Relaxed point defects in SiZn3Al6P4Se8 (I-42m)

Each is one defect in a periodic cell, named by the atoms that it adds and removes. Nearby atoms may have rearranged, and its site needn't be the most stable one. Unless it was free, the lattice is the bulk crystal's, which may come from another functional.

Zn in place of one P atom (Al24P15Se32Si4Zn13, charge +1), relaxed in r2SCAN:
88
Lattice="0 10.8798 0 10.8798 5.4399 0 2.7199 -2.7199 -16.6162" pbc="T T T"
Si 8.173 2.738 -16.604
Si 8.137 8.132 -16.585
Si 13.594 8.142 -16.601
Zn 3.91 -1.53 -15.463
P 12.198 12.223 -15.383
P 4.033 4.024 -15.308
P 9.457 4.075 -15.302
P 12.345 6.767 -15.311
P 6.762 6.88 -15.299
P 9.476 9.424 -15.295
P 6.914 1.454 -15.214
Al 10.899 2.737 -14.001
Al 2.69 5.459 -14.007
Al 5.467 2.79 -13.896
Al 8.128 5.472 -13.925
Al 10.916 8.111 -13.938
Al 8.264 10.898 -13.894
Al 2.889 0.158 -13.809
Al 5.598 8.305 -13.799
Se 12.267 4.187 -12.605
Se 4.153 6.82 -12.603
Se 9.652 6.661 -12.494
Se 12.141 9.632 -12.524
Se 9.708 12.187 -12.473
Se 4.293 1.355 -12.365
Se 6.688 4.253 -12.448
Se 6.82 9.71 -12.371
Zn 8.175 2.735 -11.152
Zn 2.705 2.784 -11.098
Zn 8.246 8.131 -11.084
Zn 2.723 8.177 -11.091
Se 12.18 6.731 -9.759
Se 6.756 1.314 -9.734
Se 4.152 4.187 -9.738
Se 9.593 4.15 -9.743
Se 6.745 6.74 -9.739
Se 4.161 9.595 -9.734
Se 9.625 9.594 -9.72
Se 12.163 12.177 -9.749
Al 2.716 0.001 -8.292
Al 5.438 2.728 -8.296
Al 8.157 5.432 -8.285
Al 2.706 5.45 -8.288
Al 10.891 8.138 -8.283
Al 5.446 8.158 -8.281
Al 8.165 10.881 -8.286
Al 10.874 13.6 -8.287
Se 4.006 1.432 -6.855
Se 1.441 3.989 -6.852
Se 6.85 4.012 -6.842
Se 3.992 6.877 -6.848
Se 9.444 6.863 -6.843
Se 1.431 9.445 -6.85
Se 6.869 9.455 -6.843
Se 9.458 12.293 -6.836
Zn 5.374 5.41 -5.456
Zn 10.845 5.4 -5.453
Zn 10.851 10.81 -5.463
Zn 5.415 10.87 -5.452
Se 9.361 3.909 -4.165
Se 6.827 6.89 -4.151
Se 1.436 1.439 -4.118
Se 3.923 3.921 -4.1
Se 1.451 6.81 -4.124
Se 3.946 9.401 -4.105
Se 9.367 9.379 -4.104
Se 6.848 12.322 -4.058
Al 8.051 5.372 -2.757
Al 5.394 8.127 -2.662
Al 10.814 8.086 -2.682
Al 2.638 10.82 -2.674
Al 10.822 13.495 -2.74
Al 5.359 2.682 -2.631
Al 2.695 5.378 -2.644
Al 8.109 10.828 -2.647
P 9.424 6.688 -1.412
P 1.248 9.431 -1.395
P 1.271 4.029 -1.252
P 6.702 4.081 -1.294
P 4.082 6.731 -1.274
P 6.719 9.516 -1.265
P 9.53 12.135 -1.299
P 4.022 12.138 -1.232
Si 10.74 16.191 -0.193
Zn 2.91 2.913 -0.016
Zn 8.169 8.116 -0.007
Zn 2.667 8.159 -0.005
Zn 8.101 13.531 -0.017

Zn in place of one P atom (Al24P15Se32Si4Zn13, charge +3), loosely relaxed in r2SCAN:
88
Lattice="0 10.8798 0 10.8798 5.4399 0 2.7199 -2.7199 -16.6162" pbc="T T T"
P 6.866 6.802 -15.378
P 12.252 6.862 -15.38
P 12.221 12.226 -15.353
P 6.876 1.436 -15.269
P 4.053 4.017 -15.344
P 9.457 4.058 -15.346
P 9.459 9.461 -15.302
Zn 3.054 8.487 -14.285
Al 10.757 2.668 -14.014
Al 2.652 5.313 -14.013
Al 5.463 2.765 -13.931
Al 8.165 5.425 -13.929
Al 10.857 8.149 -13.933
Al 8.195 10.893 -13.929
Al 2.621 0.328 -13.805
Al 5.755 8.055 -13.819
Se 12.268 4.09 -12.633
Se 4.088 6.812 -12.632
Se 6.668 4.239 -12.476
Se 9.652 6.655 -12.496
Se 12.128 9.602 -12.485
Se 9.637 12.147 -12.464
Se 4.251 1.277 -12.447
Se 6.721 9.668 -12.448
Zn 8.149 2.755 -11.101
Zn 8.222 8.131 -11.078
Zn 2.718 2.746 -11.047
Zn 2.743 8.17 -10.841
Se 6.735 1.302 -9.752
Se 4.169 4.19 -9.759
Se 9.62 4.162 -9.772
Se 6.724 6.738 -9.765
Se 12.171 6.708 -9.758
Se 9.61 9.606 -9.753
Se 4.213 9.646 -9.722
Se 12.134 12.131 -9.737
Al 2.724 0.022 -8.266
Al 5.454 2.738 -8.296
Al 2.728 5.432 -8.27
Al 8.167 5.441 -8.313
Al 5.472 8.159 -8.265
Al 10.885 8.157 -8.298
Al 8.165 10.887 -8.291
Al 10.862 13.608 -8.279
Se 1.434 3.999 -6.851
Se 6.884 4.022 -6.86
Se 9.446 6.872 -6.869
Se 1.439 9.443 -6.857
Se 4.021 1.455 -6.85
Se 4.012 6.88 -6.847
Se 6.885 9.463 -6.839
Se 9.447 12.311 -6.841
Zn 5.442 5.44 -5.459
Zn 10.869 5.434 -5.484
Zn 5.434 10.888 -5.456
Zn 10.874 10.867 -5.462
Se 1.469 1.465 -4.143
Se 3.96 3.959 -4.139
Se 9.402 3.968 -4.134
Se 1.468 6.903 -4.127
Se 6.911 6.916 -4.126
Se 3.958 9.412 -4.124
Se 9.408 9.393 -4.125
Se 6.907 12.358 -4.121
Al 5.427 2.718 -2.703
Al 2.716 5.429 -2.709
Al 8.139 5.422 -2.705
Al 10.876 8.13 -2.712
Al 5.429 8.155 -2.698
Al 2.697 10.876 -2.706
Al 8.157 10.87 -2.708
Al 10.868 13.595 -2.712
P 1.294 4.097 -1.311
P 6.739 4.119 -1.311
P 4.108 6.748 -1.322
P 9.547 6.753 -1.312
P 1.317 9.548 -1.31
P 6.761 9.556 -1.327
P 4.107 12.169 -1.302
P 9.563 12.193 -1.328
Zn 2.954 2.951 -0.202
Zn 8.066 13.505 -0.09
Si 10.793 16.233 -0.09
Si 0.005 5.452 -0.035
Si 5.434 5.455 -0.028
Zn 2.705 8.137 -0.041
Zn 8.137 8.144 -0.041
Si 5.465 10.873 -0.028

Zn in place of one P atom (Al24P15Se32Si4Zn13, charge -1), relaxed in r2SCAN:
88
Lattice="0 10.8798 0 10.8798 5.4399 0 2.7199 -2.7199 -16.6162" pbc="T T T"
Si 8.169 2.737 -16.605
Si 8.082 8.147 -16.547
Zn 5.187 0.21 -16.321
P 12.286 6.906 -15.39
P 12.237 12.171 -15.395
P 6.877 1.462 -15.254
P 9.548 4.028 -15.349
P 4.039 4.053 -15.337
P 6.897 6.741 -15.255
Zn 4.055 9.142 -15.27
P 9.439 9.461 -15.297
Al 3.121 0.286 -14.282
Al 10.992 2.717 -14.039
Al 2.736 5.458 -13.965
Al 10.906 8.164 -13.966
Al 5.499 2.822 -13.921
Al 8.279 5.402 -13.945
Al 8.184 10.892 -13.9
Al 5.537 8.064 -13.821
Se 12.543 4.18 -12.888
Se 4.283 1.36 -12.468
Se 6.786 4.238 -12.462
Se 9.766 6.631 -12.496
Se 12.134 9.634 -12.512
Se 9.711 12.186 -12.517
Se 4.234 6.53 -12.401
Se 6.813 9.59 -12.398
Zn 2.805 8.154 -11.252
Zn 2.728 2.748 -11.178
Zn 8.217 2.716 -11.169
Zn 8.285 8.105 -11.165
Se 12.199 6.728 -9.769
Se 4.168 9.589 -9.769
Se 12.197 12.227 -9.782
Se 6.768 1.306 -9.75
Se 4.155 4.143 -9.735
Se 9.614 4.154 -9.744
Se 6.782 6.744 -9.739
Se 9.634 9.58 -9.735
Al 2.735 -0.011 -8.325
Al 5.451 2.715 -8.303
Al 8.174 5.433 -8.292
Al 2.719 5.465 -8.332
Al 10.919 8.15 -8.304
Al 5.458 8.169 -8.317
Al 8.181 10.875 -8.31
Al 10.898 13.604 -8.303
Se 4.015 1.419 -6.87
Se 1.454 4.022 -6.871
Se 4.012 6.881 -6.88
Se 9.472 6.873 -6.862
Se 1.433 9.469 -6.861
Se 6.861 9.477 -6.858
Se 9.468 12.298 -6.859
Se 6.855 4.019 -6.848
Zn 10.875 10.846 -5.452
Zn 5.375 5.42 -5.449
Zn 10.868 5.441 -5.438
Zn 5.405 10.877 -5.435
Se 9.357 3.962 -4.185
Se 1.462 6.891 -4.168
Se 6.819 6.916 -4.152
Se 1.437 1.479 -4.1
Se 3.914 3.954 -4.094
Se 9.355 9.423 -4.128
Se 3.929 9.453 -4.072
Se 6.776 12.368 -4.028
Al 10.841 13.58 -2.758
Al 2.686 5.449 -2.665
Al 8.065 5.418 -2.738
Al 10.811 8.152 -2.666
Al 8.091 10.877 -2.66
Al 5.394 8.168 -2.649
Al 2.646 10.891 -2.601
Al 5.273 2.69 -2.541
P 9.463 6.708 -1.399
P 1.252 9.483 -1.372
P 9.504 12.233 -1.367
P 6.696 4.106 -1.311
P 1.251 4.16 -1.322
P 4.096 6.756 -1.285
P 6.697 9.579 -1.276
P 3.902 12.228 -1.083
Si 10.786 5.369 -0.1
Si 10.834 10.959 -0.059
Zn 2.701 8.196 0.001
Zn 8.183 8.168 -0.047
Zn 8.076 13.553 -0.021

Zn in place of one P atom (Al24P15Se32Si4Zn13, charge -3), relaxed in r2SCAN:
88
Lattice="0 10.8798 0 10.8798 5.4399 0 2.7199 -2.7199 -16.6162" pbc="T T T"
Si 2.76 -2.685 -16.581
Zn 5.426 0.01 -16.597
Si 8.187 2.722 -16.581
Zn 10.933 5.449 -16.613
Zn 5.437 5.455 -16.612
Si 8.117 8.133 -16.596
Si 13.582 8.167 -16.601
Zn 10.85 10.867 -16.6
P 6.832 1.408 -15.35
Zn 4.069 -1.383 -15.32
P 4.031 4.046 -15.311
P 9.561 4.029 -15.314
P 6.865 6.793 -15.278
P 12.257 6.889 -15.294
P 9.414 9.487 -15.326
P 12.266 12.235 -15.342
Al 2.749 -0.059 -13.982
Al 5.415 2.689 -13.963
Al 8.224 5.419 -13.983
Al 5.378 8.177 -13.965
Al 10.857 8.202 -13.983
Al 8.078 10.859 -13.952
Al 10.942 2.693 -13.946
Al 2.714 5.463 -13.946
Se 6.722 4.182 -12.536
Se 9.666 6.694 -12.505
Se 12.097 9.652 -12.497
Se 9.61 12.103 -12.532
Se 4.171 1.308 -12.445
Se 12.049 4.176 -12.408
Se 4.198 6.578 -12.415
Se 6.724 9.598 -12.423
Zn 2.706 8.119 -11.279
Zn 8.168 2.7 -11.232
Zn 2.723 2.769 -11.204
Zn 8.205 8.162 -11.194
Se 4.113 9.542 -9.762
Se 6.742 1.308 -9.74
Se 4.134 4.145 -9.707
Se 9.546 4.124 -9.732
Se 6.766 6.736 -9.736
Se 12.19 6.757 -9.737
Se 9.6 9.567 -9.715
Se 12.173 12.18 -9.722
Al 2.719 -0.018 -8.319
Al 5.427 2.707 -8.288
Al 2.701 5.439 -8.285
Al 8.146 5.424 -8.278
Al 10.887 8.145 -8.278
Al 5.432 8.151 -8.32
Al 8.155 10.872 -8.306
Al 10.867 13.593 -8.298
Se 4.006 6.87 -6.857
Se 1.403 9.469 -6.862
Se 6.847 9.453 -6.865
Se 4.022 1.383 -6.847
Se 1.424 4.001 -6.831
Se 6.83 4.016 -6.834
Se 9.459 6.844 -6.839
Se 9.455 12.28 -6.849
Zn 5.383 5.431 -5.41
Zn 10.866 5.428 -5.383
Zn 10.864 10.848 -5.406
Zn 5.435 10.851 -5.389
Se 1.464 6.902 -4.175
Se 1.457 1.459 -4.088
Se 3.945 3.951 -4.094
Se 9.378 3.952 -4.129
Se 6.857 6.903 -4.134
Se 3.95 9.403 -4.092
Se 9.394 9.385 -4.101
Se 6.921 12.339 -4.13
Al 8.126 5.444 -2.674
Al 8.141 10.861 -2.651
Al 10.877 13.566 -2.691
Al 5.423 2.683 -2.639
Al 2.69 5.445 -2.645
Al 10.861 8.136 -2.604
Al 5.422 8.153 -2.637
Al 2.676 10.852 -2.604
P 6.741 4.109 -1.309
P 1.303 4.15 -1.302
P 4.122 6.742 -1.284
P 9.514 6.718 -1.335
P 1.273 9.494 -1.33
P 6.745 9.551 -1.283
P 4.114 12.18 -1.303
P 9.541 12.192 -1.311

Zn in place of one P atom (Al24P15Se32Si4Zn13, charge +2, atomic moments summing to 0.5 μB), relaxed in r2SCAN:
88
Lattice="0 10.8798 0 10.8798 5.4399 0 2.7199 -2.7199 -16.6162" pbc="T T T"
Si 8.159 2.733 -16.61
Si 8.156 8.138 -16.599
Si 13.594 8.151 -16.61
Zn 3.912 -1.54 -15.402
P 12.213 12.231 -15.356
P 4.037 4.017 -15.313
P 9.459 4.059 -15.313
P 6.805 6.84 -15.322
P 12.299 6.806 -15.327
P 9.472 9.446 -15.294
P 6.89 1.438 -15.229
Al 10.866 2.73 -13.983
Al 2.697 5.421 -13.99
Al 5.46 2.774 -13.897
Al 8.146 5.441 -13.914
Al 10.885 8.132 -13.922
Al 8.236 10.895 -13.895
Al 2.732 0.226 -13.767
Al 5.672 8.156 -13.758
Se 12.241 4.159 -12.578
Se 4.135 6.796 -12.582
Se 9.638 6.668 -12.484
Se 12.142 9.623 -12.51
Se 9.679 12.178 -12.468
Se 4.267 1.321 -12.385
Se 6.684 4.236 -12.45
Se 6.783 9.69 -12.386
Zn 8.166 2.737 -11.111
Zn 2.7 2.771 -11.065
Zn 8.23 8.131 -11.051
Zn 2.732 8.177 -11.038
Se 12.169 6.716 -9.755
Se 6.74 1.299 -9.736
Se 4.161 4.186 -9.741
Se 9.606 4.157 -9.747
Se 6.726 6.729 -9.741
Se 4.172 9.608 -9.73
Se 9.624 9.605 -9.725
Se 12.159 12.167 -9.746
Al 2.717 0.002 -8.284
Al 5.441 2.726 -8.294
Al 2.711 5.445 -8.285
Al 8.159 5.432 -8.292
Al 10.886 8.14 -8.289
Al 5.447 8.158 -8.277
Al 8.16 10.88 -8.285
Al 10.873 13.598 -8.285
Se 4.009 1.434 -6.851
Se 1.438 3.988 -6.854
Se 6.86 4.011 -6.845
Se 3.995 6.878 -6.847
Se 9.441 6.866 -6.847
Se 1.431 9.441 -6.847
Se 6.873 9.452 -6.84
Se 9.453 12.297 -6.837
Zn 5.394 5.42 -5.468
Zn 10.857 5.417 -5.47
Zn 10.862 10.826 -5.475
Zn 5.421 10.87 -5.46
Se 1.449 1.451 -4.127
Se 3.939 3.933 -4.111
Se 9.379 3.933 -4.148
Se 1.461 6.835 -4.125
Se 6.852 6.901 -4.143
Se 3.946 9.398 -4.115
Se 9.379 9.386 -4.112
Se 6.865 12.332 -4.077
Al 5.382 2.693 -2.654
Al 2.706 5.391 -2.664
Al 8.063 5.381 -2.748
Al 5.4 8.135 -2.673
Al 10.837 8.106 -2.703
Al 2.663 10.841 -2.697
Al 8.122 10.842 -2.668
Al 10.832 13.51 -2.742
P 9.456 6.718 -1.383
P 1.275 9.464 -1.375
P 1.273 4.05 -1.27
P 6.711 4.095 -1.293
P 4.087 6.734 -1.286
P 6.729 9.53 -1.286
P 4.049 12.142 -1.254
P 9.541 12.153 -1.306
Si 10.692 16.14 -0.217
Zn 2.909 2.911 -0.075
Zn 2.68 8.142 -0.006
Zn 8.146 8.134 -0.008
Zn 8.099 13.531 -0.044

Zn in place of one P atom (Al24P15Se32Si4Zn13, charge -2, atomic moments summing to 0.4 μB), relaxed in r2SCAN:
88
Lattice="0 10.8798 0 10.8798 5.4399 0 2.7199 -2.7199 -16.6162" pbc="T T T"
Si 8.18 2.725 -16.587
Zn 5.43 5.449 -16.613
Si 8.117 8.123 -16.585
Si 13.565 8.18 -16.612
Zn 10.833 10.856 -16.61
Zn 5.419 0.086 -16.535
P 12.255 12.22 -15.354
Zn 4.048 -1.476 -15.308
P 6.853 1.437 -15.29
P 4.027 4.042 -15.315
P 9.55 4.017 -15.318
P 6.89 6.758 -15.281
P 12.243 6.904 -15.31
P 9.415 9.48 -15.316
Al 2.824 0.066 -14.051
Al 10.952 2.699 -13.959
Al 8.238 5.404 -13.957
Al 2.724 5.469 -13.951
Al 5.465 8.148 -13.961
Al 10.856 8.202 -13.961
Al 5.43 2.741 -13.929
Al 8.123 10.872 -13.918
Se 6.733 4.204 -12.497
Se 12.164 4.197 -12.522
Se 9.681 6.682 -12.495
Se 12.116 9.652 -12.5
Se 9.635 12.138 -12.507
Se 4.188 1.328 -12.444
Se 4.208 6.606 -12.439
Se 6.749 9.594 -12.423
Zn 8.168 2.71 -11.184
Zn 2.717 2.766 -11.172
Zn 2.733 8.143 -11.248
Zn 8.219 8.149 -11.17
Se 4.131 9.565 -9.755
Se 6.737 1.297 -9.74
Se 9.573 4.137 -9.733
Se 4.139 4.156 -9.715
Se 6.76 6.737 -9.736
Se 12.182 6.742 -9.746
Se 9.606 9.573 -9.713
Se 12.175 12.191 -9.745
Al 2.713 -0.017 -8.314
Al 5.427 2.709 -8.295
Al 2.7 5.45 -8.298
Al 8.15 5.427 -8.284
Al 10.888 8.138 -8.282
Al 5.433 8.153 -8.314
Al 8.156 10.872 -8.301
Al 10.875 13.593 -8.299
Se 4.012 1.396 -6.853
Se 3.998 6.873 -6.858
Se 1.406 9.463 -6.852
Se 6.851 9.451 -6.859
Se 1.434 3.998 -6.848
Se 6.839 4.009 -6.842
Se 9.458 6.844 -6.836
Se 9.456 12.285 -6.849
Zn 5.374 5.416 -5.437
Zn 10.864 5.424 -5.391
Zn 10.869 10.838 -5.434
Zn 5.425 10.858 -5.416
Se 1.461 6.875 -4.156
Se 1.452 1.46 -4.086
Se 3.935 3.94 -4.09
Se 9.369 3.94 -4.141
Se 6.836 6.895 -4.144
Se 3.945 9.413 -4.09
Se 9.386 9.392 -4.108
Se 6.875 12.337 -4.092
Al 8.099 5.425 -2.702
Al 8.128 10.854 -2.652
Al 10.863 13.558 -2.708
Al 5.381 2.675 -2.613
Al 2.684 5.423 -2.645
Al 5.409 8.146 -2.645
Al 10.836 8.125 -2.626
Al 2.664 10.85 -2.611
P 9.488 6.7 -1.356
P 1.277 4.126 -1.29
P 6.722 4.103 -1.306
P 4.108 6.733 -1.284
P 1.266 9.479 -1.343
P 6.735 9.543 -1.283
P 9.527 12.195 -1.321
P 4.05 12.181 -1.235
Zn 8.204 8.157 -0.004
Si 10.871 16.305 -0.017

Zn in place of one Al atom (Al23P16Se32Si4Zn13, charge -1), relaxed in r2SCAN:
88
Lattice="0 10.8798 0 10.8798 5.4399 0 2.7199 -2.7199 -16.6162" pbc="T T T"
Zn 5.424 -0.014 -16.609
Si 8.16 2.721 -16.604
Zn 5.438 5.438 -16.614
Zn 10.899 5.455 -16.606
Si 2.741 8.166 -16.598
Si 13.58 8.157 -16.601
P 4.041 -1.409 -15.318
P 6.828 1.407 -15.32
P 4.04 4.038 -15.316
P 9.495 4.033 -15.319
P 6.85 6.836 -15.324
P 12.286 6.848 -15.317
P 9.472 9.486 -15.321
P 12.282 12.281 -15.318
Zn 2.718 -0.007 -13.963
Al 2.722 5.441 -13.956
Al 8.179 5.441 -13.959
Al 5.423 8.154 -13.974
Al 10.904 8.166 -13.975
Al 8.143 10.882 -13.957
Al 5.426 2.716 -13.92
Al 10.903 2.728 -13.921
Se 4.235 1.267 -12.476
Se 6.713 4.207 -12.505
Se 12.081 4.174 -12.465
Se 4.198 6.676 -12.505
Se 9.646 6.7 -12.517
Se 6.682 9.618 -12.514
Se 12.13 9.643 -12.506
Se 9.616 12.117 -12.509
Zn 2.76 2.713 -11.228
Zn 8.167 2.721 -11.182
Zn 2.676 8.156 -11.233
Zn 8.169 8.161 -11.199
Se 6.748 6.746 -9.756
Se 12.192 6.756 -9.766
Se 4.122 9.555 -9.767
Se 9.579 9.578 -9.754
Se 6.744 1.302 -9.748
Se 4.136 4.147 -9.747
Se 9.58 4.144 -9.749
Se 12.185 12.171 -9.739
Al 2.72 -0.001 -8.33
Al 5.439 2.727 -8.314
Al 2.722 5.437 -8.297
Al 8.157 5.438 -8.309
Al 5.435 8.162 -8.317
Al 10.89 8.159 -8.317
Al 8.162 10.882 -8.309
Al 10.883 13.599 -8.312
Se 4.015 1.422 -6.873
Se 1.425 4.01 -6.853
Se 6.865 4.015 -6.856
Se 4.013 6.875 -6.855
Se 9.454 6.871 -6.869
Se 1.423 9.465 -6.868
Se 6.862 9.456 -6.865
Se 9.455 12.307 -6.86
Zn 5.433 5.445 -5.453
Zn 10.874 5.45 -5.453
Zn 5.433 10.882 -5.454
Zn 10.871 10.875 -5.451
Se 1.467 1.47 -4.113
Se 3.972 3.974 -4.114
Se 9.413 3.979 -4.116
Se 1.465 6.901 -4.118
Se 6.906 6.909 -4.116
Se 3.971 9.411 -4.118
Se 9.407 9.41 -4.112
Se 6.903 12.349 -4.118
Al 5.44 2.722 -2.661
Al 2.715 5.437 -2.655
Al 8.162 5.446 -2.657
Al 5.44 8.162 -2.663
Al 10.879 8.161 -2.656
Al 2.718 10.878 -2.663
Al 8.158 10.883 -2.661
Al 10.883 13.602 -2.667
P 1.312 4.126 -1.295
P 6.757 4.125 -1.298
P 4.125 6.758 -1.299
P 9.569 6.753 -1.297
P 1.32 9.558 -1.303
P 6.76 9.559 -1.301
P 4.122 12.198 -1.304
P 9.562 12.205 -1.308
Si 5.442 10.881 -0.003
Zn 8.163 13.604 0.001

Zn in place of one Si atom (Al24P16Se32Si3Zn13, charge -2), relaxed in r2SCAN:
88
Lattice="0 10.8798 0 10.8798 5.4399 0 2.7199 -2.7199 -16.6162" pbc="T T T"
Zn 5.435 0.005 -16.58
Zn 10.883 10.875 -16.578
P 4.092 -1.349 -15.267
P 6.865 1.416 -15.321
P 4.029 4.045 -15.316
P 9.506 4.04 -15.315
P 6.817 6.836 -15.315
P 12.291 6.834 -15.316
P 9.453 9.461 -15.321
P 12.231 12.228 -15.27
Al 2.774 -0.009 -13.955
Al 5.436 2.726 -13.967
Al 10.903 2.674 -13.954
Al 2.667 5.449 -13.956
Al 8.162 5.439 -13.982
Al 5.424 8.205 -13.954
Al 10.886 8.152 -13.967
Al 8.161 10.881 -13.944
Se 4.206 1.278 -12.474
Se 6.684 4.208 -12.515
Se 12.133 4.198 -12.503
Se 4.199 6.675 -12.508
Se 9.638 6.673 -12.513
Se 6.721 9.624 -12.469
Se 12.117 9.599 -12.474
Se 9.6 12.14 -12.468
Zn 2.723 2.718 -11.176
Zn 8.133 2.732 -11.19
Zn 2.735 8.16 -11.237
Zn 8.19 8.155 -11.192
Se 4.142 4.146 -9.752
Se 9.567 4.148 -9.759
Se 6.753 6.741 -9.753
Se 4.134 9.575 -9.758
Se 12.186 12.2 -9.764
Se 6.728 1.306 -9.748
Se 12.186 6.727 -9.743
Se 9.597 9.57 -9.746
Al 2.722 -0.013 -8.3
Al 5.433 2.724 -8.301
Al 2.712 5.446 -8.321
Al 8.159 5.44 -8.298
Al 10.886 8.146 -8.298
Al 5.442 8.161 -8.32
Al 8.166 10.883 -8.323
Al 10.879 13.612 -8.321
Se 4.024 1.412 -6.859
Se 1.422 4.025 -6.87
Se 6.851 4.023 -6.858
Se 4.011 6.866 -6.88
Se 9.464 6.851 -6.853
Se 1.41 9.46 -6.86
Se 6.871 9.462 -6.883
Se 9.46 12.31 -6.881
Zn 5.407 5.441 -5.431
Zn 10.872 5.431 -5.386
Zn 5.471 10.887 -5.43
Zn 10.871 10.887 -5.439
Se 4.001 9.417 -4.154
Se 1.464 1.474 -4.115
Se 3.963 3.957 -4.109
Se 9.405 3.955 -4.11
Se 1.487 6.883 -4.148
Se 6.876 6.907 -4.149
Se 9.389 9.44 -4.149
Se 6.917 12.368 -4.108
Al 2.712 5.432 -2.654
Al 8.174 5.484 -2.667
Al 5.438 8.163 -2.671
Al 10.823 8.154 -2.667
Al 2.699 10.831 -2.667
Al 8.162 10.888 -2.653
Al 10.935 13.606 -2.663
Al 5.439 2.722 -2.641
P 9.51 6.809 -1.357
P 1.367 9.509 -1.35
P 1.309 4.111 -1.304
P 6.782 4.118 -1.305
P 4.144 6.739 -1.299
P 6.737 9.579 -1.295
P 4.096 12.2 -1.309
P 9.569 12.206 -1.304
Zn 0 0.004 0
Si 0 5.439 -0.003
Si 5.476 5.439 0
Zn 2.713 8.152 -0.04
Zn 8.171 8.165 -0.041
Si 5.402 10.88 -0.002

Zn in place of one Si atom (Al24P16Se32Si3Zn13, charge -1, atomic moments summing to 0.6 μB), relaxed in r2SCAN:
88
Lattice="0 10.8798 0 10.8798 5.4399 0 2.7199 -2.7199 -16.6162" pbc="T T T"
Zn 5.443 0.007 -16.594
Si 8.18 2.726 -16.61
Zn 2.718 8.165 -16.585
Si 8.138 8.152 -16.611
Zn 10.876 10.873 -16.59
P 4.099 -1.349 -15.281
P 6.859 1.413 -15.321
P 4.022 4.049 -15.315
P 9.508 4.035 -15.315
P 6.817 6.84 -15.314
P 12.299 6.827 -15.318
P 9.461 9.463 -15.321
P 12.229 12.225 -15.283
Al 5.439 2.73 -13.962
Al 8.163 5.439 -13.971
Al 10.884 8.146 -13.962
Al 2.784 -0.006 -13.944
Al 10.901 2.671 -13.939
Al 2.659 5.444 -13.94
Al 5.426 8.206 -13.936
Al 8.162 10.88 -13.94
Se 4.217 1.276 -12.478
Se 6.682 4.212 -12.517
Se 12.149 4.189 -12.511
Se 4.178 6.689 -12.508
Se 9.64 6.67 -12.513
Se 6.721 9.626 -12.468
Se 12.108 9.597 -12.477
Se 9.604 12.136 -12.47
Zn 2.724 2.717 -11.171
Zn 8.134 2.732 -11.176
Zn 2.727 8.162 -11.174
Zn 8.192 8.157 -11.172
Se 4.138 4.144 -9.756
Se 9.567 4.146 -9.759
Se 6.751 6.741 -9.757
Se 4.145 9.583 -9.753
Se 12.173 12.184 -9.76
Se 6.73 1.307 -9.749
Se 12.189 6.732 -9.746
Se 9.6 9.575 -9.749
Al 2.723 -0.009 -8.296
Al 5.433 2.725 -8.3
Al 2.713 5.445 -8.315
Al 8.157 5.441 -8.297
Al 10.886 8.15 -8.296
Al 5.445 8.16 -8.313
Al 8.166 10.882 -8.318
Al 10.877 13.609 -8.315
Se 4.018 1.421 -6.856
Se 1.427 4.02 -6.864
Se 6.856 4.018 -6.856
Se 4.009 6.869 -6.873
Se 9.461 6.855 -6.852
Se 1.415 9.456 -6.858
Se 6.875 9.457 -6.875
Se 9.454 12.311 -6.874
Zn 5.411 5.439 -5.442
Zn 10.875 5.433 -5.404
Zn 5.467 10.889 -5.445
Zn 10.874 10.886 -5.448
Se 4.002 9.418 -4.151
Se 1.472 1.479 -4.13
Se 3.965 3.961 -4.112
Se 9.397 3.956 -4.127
Se 1.483 6.888 -4.147
Se 6.877 6.908 -4.148
Se 9.393 9.438 -4.15
Se 6.913 12.363 -4.111
Al 5.438 2.721 -2.65
Al 2.713 5.436 -2.665
Al 8.163 5.468 -2.686
Al 5.438 8.162 -2.678
Al 10.847 8.165 -2.689
Al 2.708 10.851 -2.686
Al 8.161 10.884 -2.665
Al 10.908 13.598 -2.686
P 9.525 6.8 -1.381
P 1.353 9.518 -1.375
P 1.315 4.117 -1.308
P 6.767 4.127 -1.304
P 4.126 6.757 -1.3
P 6.753 9.56 -1.299
P 4.112 12.19 -1.308
P 9.562 12.201 -1.307
Zn 2.696 8.167 -0.016
Zn 8.182 8.152 -0.018
Si 10.879 10.88 -0.005
